Relaxed structures: Ge/Si0.0625Ge0.9375 on Si(001)

Each layer is strained to the substrate's lattice, and an alloy is one quasirandom cell.

A superlattice of the two layers (Ge93Si3), relaxed in r2SCAN:
96
Lattice="7.682 0 0 0 7.682 0 0 0 34.784" pbc="T T T"
Ge 3.84 0 0.729
Ge 0.007 3.843 0.716
Ge 3.834 3.841 0.721
Ge 0.001 7.68 0.725
Ge 1.92 3.842 2.178
Ge 5.762 3.842 2.167
Ge 1.92 7.681 2.179
Ge 5.762 7.681 2.177
Ge 1.92 1.921 3.63
Ge 5.762 1.922 3.626
Ge 1.92 5.761 3.631
Ge 5.762 5.76 3.627
Ge -0.001 1.921 5.082
Ge 3.842 1.921 5.08
Ge -0.001 5.761 5.082
Ge 3.842 5.761 5.081
Ge 3.842 0 6.534
Ge 7.681 0 6.534
Ge 0 3.841 6.535
Ge 3.841 3.841 6.534
Ge 1.921 0 7.987
Ge 5.761 0 7.988
Ge 1.921 3.841 7.987
Ge 5.761 3.841 7.987
Ge 1.921 1.921 9.441
Ge 5.761 1.921 9.44
Ge 1.92 5.761 9.441
Ge 5.761 5.761 9.44
Ge 3.842 1.921 10.893
Ge 7.681 1.921 10.893
Ge 3.842 5.761 10.893
Ge 7.681 5.761 10.894
Ge 0 0 12.344
Ge 3.841 0 12.345
Ge 3.843 3.841 12.348
Ge 7.68 3.84 12.348
Ge 1.92 3.842 13.798
Ge 5.762 3.842 13.807
Ge 1.92 7.681 13.796
Ge 5.762 7.681 13.796
Ge 1.918 1.919 15.247
Ge 1.921 5.762 15.249
Ge 5.764 1.913 15.255
Ge 5.761 5.769 15.257
Ge 0.004 1.914 16.707
Ge 3.837 1.913 16.702
Ge 0.004 5.768 16.705
Ge 3.837 5.768 16.706
Ge 0 3.842 18.147
Ge 3.84 3.841 18.146
Ge 3.813 0 18.171
Ge 0.028 7.681 18.173
Si 1.92 -0.001 19.597
Ge 1.92 3.842 19.597
Ge 5.761 3.842 19.597
Ge 5.762 7.681 19.597
Ge 1.92 1.893 21.021
Ge 5.762 1.92 21.045
Ge 1.921 5.789 21.023
Ge 5.761 5.762 21.048
Ge 0.005 1.917 22.486
Ge 3.836 1.917 22.485
Ge 0.005 5.765 22.494
Ge 3.836 5.765 22.488
Ge 0.001 0.006 23.947
Ge 3.84 0.001 23.939
Ge 0.005 3.835 23.942
Ge 3.836 3.84 23.935
Ge 1.924 0.006 25.393
Ge 5.757 0.006 25.392
Ge 1.925 3.835 25.394
Ge 5.758 3.835 25.393
Ge 1.921 5.762 26.832
Ge 5.761 5.766 26.837
Ge 1.948 1.92 26.857
Ge 5.734 1.916 26.862
Ge 0.003 1.915 28.285
Si 3.837 1.915 28.284
Ge 0.004 5.767 28.285
Ge 3.838 5.766 28.284
Ge 0.028 0.001 29.749
Ge 3.814 0.028 29.723
Ge 0 3.841 29.724
Ge 3.841 3.813 29.698
Si 1.927 0.005 31.162
Ge 5.756 0.004 31.163
Ge 1.927 3.837 31.162
Ge 5.755 3.837 31.163
Ge 1.922 1.893 32.592
Ge 5.761 1.92 32.618
Ge 1.928 5.79 32.583
Ge 5.755 5.762 32.609
Ge 0.006 5.765 34.045
Ge 0.006 1.916 34.056
Ge 3.835 1.917 34.058
Ge 3.835 5.766 34.057
